Relaxed surfaces of CsK6Lu7Hf5O24 (P-1)

Miller indices refer to the conventional cell with roughly a = 5.7 Å, b = 6.6 Å, c = 19.8 Å, alpha = 89.2°, beta = 89.5°, gamma = 90.0°. A slab's termination, or an adsorbate's site, needn't be the most stable one. Unless it was free, the lattice is the bulk crystal's, which may come from another functional.

A (111) slab (3 Cs, 15 Hf, 18 K, 21 Lu and 72 O atoms), relaxed in r2SCAN with the first 48 atoms held:
129
Lattice="8.7167 0 0 3.8259 20.2221 0 0 0 29.2559" pbc="T T F"
O 6.88 2.686 12.421
Lu 10.033 7.979 12.388
O 4.469 13.273 12.355
Lu 8.779 1.465 12.549
O 3.195 6.82 12.604
O 1.98 0.456 12.789
O 6.213 15.187 13.073
Lu 8.157 14.199 13.268
Lu 6.913 7.767 13.44
O 4.979 8.874 13.393
K 3.292 10.978 13.388
O 10.074 12.965 13.477
Hf 5.678 1.383 13.617
O 3.793 2.46 13.592
K 2.02 4.525 13.598
O 8.778 6.56 13.587
O 7.403 0.289 13.79
O 3.188 14.997 14.275
O 2.025 8.697 14.364
K 8.779 10.765 14.411
Hf 5.068 14.043 14.353
O 0.796 2.252 14.51
Hf 3.811 7.553 14.504
O 6.827 12.853 14.497
Cs 10.083 17.664 14.504
K 7.561 4.341 14.596
O 5.598 6.409 14.643
O 4.435 0.108 14.732
Hf 2.555 1.062 14.654
O 8.936 14.817 15.217
O 7.562 8.546 15.42
K 5.603 10.58 15.409
O 3.83 12.646 15.415
Hf 10.662 13.723 15.39
O 6.266 2.141 15.53
K 4.331 4.128 15.619
O 2.644 6.232 15.614
Lu 9.427 7.339 15.567
Lu 8.183 0.907 15.739
O 5.236 20.141 15.934
O 5.643 14.65 16.218
O 4.428 8.286 16.403
Lu 7.561 13.641 16.458
Lu 6.307 7.127 16.619
O 9.46 12.42 16.586
O 3.154 1.833 16.652
Lu 5.053 0.612 16.78
O 8.186 5.967 16.835
O 1.882 3.272 8.248
Lu 3.642 2.044 8.469
O 5.559 1.195 8.604
K 6.891 11.835 8.808
O 9.933 15.701 8.785
K 5.696 5.352 9.119
O 8.706 9.723 9.125
Lu 3.094 14.816 9.181
Lu 1.82 8.523 9.313
O 3.59 7.385 9.383
O 4.961 13.674 9.352
Hf 0.647 2.404 9.547
O 7.562 3.354 9.488
O 2.328 1.022 9.678
O 4.414 3.086 10.132
K 2.536 5.171 10.151
O 5.806 9.67 10.216
O 6.953 15.926 10.179
Hf 6.296 1.871 10.272
O 10.597 13.619 10.348
Hf 8.773 15.127 10.255
O 9.258 7.309 10.385
Hf 7.523 8.73 10.432
K 3.987 11.557 10.37
O 8.172 0.944 10.462
Cs 5.415 18.443 10.789
O 3.899 15.656 10.899
Hf 5.706 14.57 11.042
O 2.502 9.396 11.081
O 7.615 13.528 11.061
O 6.418 7.167 11.237
Lu 4.441 8.157 11.198
K 9.334 11.537 11.153
O 1.268 3.052 11.321
K 7.922 5.005 11.467
Lu 3.229 1.763 11.566
O 5.129 0.806 11.68
O 9.424 15.584 12.054
O 8.175 9.249 12.221
Lu 11.327 14.458 12.28
O 10.767 19.711 16.924
O 11.202 14.33 17.284
Lu 4.383 13.348 17.465
O 9.965 8.004 17.593
K 8.4 10.089 17.607
Lu 3.162 6.986 17.672
O 6.336 12.088 17.696
K 7.096 3.658 17.784
O 5.044 5.709 17.806
O 8.734 1.553 17.91
Hf 1.94 0.559 17.98
O 7.581 19.669 18.12
Cs 6.074 16.913 18.261
O 8.148 14.221 18.505
O 6.973 7.825 18.644
O 5.802 1.443 18.658
Hf 10.032 13.295 18.747
Hf 11.411 20.169 18.742
O 4.52 19.394 18.822
K 3.782 3.579 18.899
Hf 8.757 6.712 18.879
O 3.185 12.108 18.899
O 1.92 5.584 18.982
K 5.148 9.854 19.079
O 5.268 14.148 19.313
O 8.753 11.856 19.537
Hf 6.95 12.772 19.465
O 2.667 1.395 19.662
O 7.61 5.278 19.716
O 3.862 7.719 19.654
Lu 5.706 6.26 19.763
Lu 4.559 0.29 19.853
K 0.655 3.276 20.117
K 10.416 9.85 20.068
O 10.24 19.555 20.183
O 10.76 14.015 20.389
O 9.503 7.518 20.558
Lu 3.958 13.149 20.555
Lu 2.642 6.463 20.743
O 5.726 11.94 20.785
O 4.312 5.235 20.949

A (1-21) slab (4 Cs, 20 Hf, 24 K, 28 Lu and 96 O atoms), relaxed in r2SCAN with the first 61 atoms held:
172
Lattice="13.1799 0 0 -4.6391 20.0512 0 0 0 27.5903" pbc="T T F"
O 6.732 3.823 11.698
O 9.946 3.901 11.724
O 1.885 10.151 11.712
O 5.002 10.174 11.684
O 0.122 16.346 11.722
O 3.361 16.444 11.702
Hf 5.069 2.547 12.441
Lu 11.673 2.527 12.432
Lu 1.784 2.611 12.426
Hf 8.36 2.657 12.445
Lu 0.139 8.955 12.426
Hf 3.429 8.953 12.436
Lu 6.72 8.952 12.446
Lu 10.019 8.953 12.436
Hf -1.502 15.25 12.426
Lu 5.075 15.295 12.445
Hf 1.79 15.36 12.43
Lu 8.366 15.38 12.439
O 6.737 1.561 13.149
O -3.087 14.006 13.147
O 3.498 1.462 13.169
O 9.914 1.494 13.25
O -1.496 7.667 13.212
O 1.857 7.733 13.187
O 4.974 7.756 13.159
O 0.127 14.083 13.173
O 3.316 14.067 13.215
O 8.388 7.717 13.291
O 6.768 14.076 13.304
O 0.173 1.467 13.364
K 1.787 11.929 13.738
K 0.134 5.575 13.834
K 3.479 5.57 13.756
Cs -3.012 18.764 13.847
K -1.519 11.903 13.859
K 8.315 11.908 13.937
K 10.008 5.549 13.955
O -1.558 16.01 14.329
O 5.027 3.402 14.389
O 3.406 9.761 14.403
O 1.881 15.984 14.444
O 8.479 3.411 14.478
O 11.667 3.394 14.52
O 1.702 3.472 14.546
O 6.821 9.722 14.534
O 9.937 9.745 14.506
O 0.11 9.81 14.481
O 5.058 15.917 14.544
O 8.297 16.015 14.524
Lu 6.72 2.182 15.248
Lu 5.074 8.526 15.248
Hf 3.434 14.821 15.248
Lu 3.429 2.098 15.254
Hf 10.004 2.118 15.263
Hf 0.116 2.228 15.267
Lu -1.524 8.523 15.268
Lu 1.775 8.524 15.258
Hf 8.365 8.524 15.258
Lu -3.17 14.866 15.268
Hf 6.726 14.931 15.252
Lu 0.122 14.951 15.261
K -1.658 12.315 7.702
K 0.043 6.272 8.135
K 2.171 12.856 8.114
K 3.642 6.33 8.255
O 1.793 15.719 8.353
O 0.009 10.569 8.758
O 8.368 4.245 8.928
O 1.818 4.326 8.918
O 10.178 10.604 8.879
O 3.358 10.699 8.898
O 6.754 10.674 8.942
O -1.552 16.742 8.922
O 8.406 16.769 8.903
O 4.939 4.312 8.982
O 11.875 4.363 8.984
O 5.178 16.939 9.019
Lu 5.09 9.641 9.637
Lu 8.357 9.575 9.614
Lu 0.14 15.61 9.632
Lu 3.481 15.803 9.625
Lu 6.755 3.182 9.653
Lu 10.032 3.241 9.671
Hf -1.502 9.607 9.749
Lu 1.777 9.599 9.681
Hf -3.162 15.957 9.733
Hf 6.727 15.988 9.707
Hf 0.149 3.244 9.768
Hf 3.419 3.322 9.79
O 0.02 8.222 10.22
O 1.834 2.022 10.291
O 11.831 1.984 10.298
O 6.741 8.195 10.331
O 10.18 8.224 10.301
O 5.2 14.538 10.282
O 4.896 1.964 10.412
O 3.418 8.197 10.356
O -1.667 14.476 10.369
O 8.422 14.583 10.36
Cs -1.122 19.315 10.448
O 8.415 1.938 10.504
O 1.84 14.391 10.64
K 8.391 6.151 10.753
K 6.751 12.483 10.81
K 10.009 12.452 10.892
K 11.712 6.128 10.998
K 5.22 6.105 11.132
K 3.499 12.4 11.154
Cs 4.944 19.158 11.399
O 0.139 3.925 11.612
O -1.493 10.28 11.608
O 8.399 10.252 11.627
O -3.027 16.548 11.631
O 6.719 16.557 11.586
O 3.518 3.937 11.663
O 1.68 0.911 15.946
O 8.427 0.973 15.906
O 11.694 1.061 15.889
O 1.817 13.554 15.943
O 5.076 0.903 16.016
O 3.388 7.216 15.997
O 6.805 7.293 15.973
O 9.963 7.293 15.972
O -1.498 13.581 16.037
O 8.296 13.564 16.019
O 5.084 13.663 15.999
O 0.125 7.215 16.058
Cs 2.108 18.252 16.677
K 0.079 11.383 16.794
K 5.116 4.992 16.889
K 1.75 4.983 16.983
K 6.814 11.321 17.02
K 3.501 11.374 16.96
O 9.99 2.865 17.138
K 8.495 4.972 17.091
O 3.341 15.552 17.123
O 0.312 2.9 17.179
O 8.403 9.268 17.171
O 6.878 15.534 17.18
O 3.387 2.874 17.281
O 6.579 2.881 17.328
O -1.382 9.319 17.301
O 1.662 9.298 17.316
O 5.024 9.282 17.29
O -3.168 15.502 17.278
O 0.021 15.55 17.328
Hf 1.802 1.446 17.911
Hf 5.088 1.459 17.928
Hf 0.135 7.969 17.925
Hf 8.378 14.248 17.924
Hf -1.535 14.319 17.903
Lu 8.379 1.451 18.024
Lu 11.66 1.498 18.033
Lu 10.016 7.955 18.03
Lu 1.751 14.224 18.026
Lu 3.443 7.896 18.05
Lu 6.721 7.887 18.053
Lu 5.076 14.368 18.055
O 6.584 0.443 18.603
O 3.434 0.652 18.703
O 5.049 6.809 18.676
O -0.1 13.171 18.696
O 3.442 13.28 18.732
O 6.85 13.34 18.73
O 1.6 6.936 18.806
O 8.423 6.943 18.798
O 10.03 13.377 18.786
O 10.028 0.705 18.929
O 0.292 0.878 18.944
O -1.349 7.251 19.04
K -1.869 11.391 19.663
K -0.016 5.583 20.364
